Relaxed crystal structures

Ba3Ta2O7 (I4/mmm), relaxed in r2SCAN:
{"group": "I4/mmm", "cell": {"a": 4.082, "c": 21.663}, "sites": [["Ba", "2a", 0, 0, 0], ["Ba", "4e", 0, 0, 0.1864], ["Ta", "4e", 0, 0, 0.4051], ["O", "2b", 0, 0, 0.5], ["O", "4e", 0, 0, 0.3102], ["O", "8g", 0, 0.5, 0.0948]]}
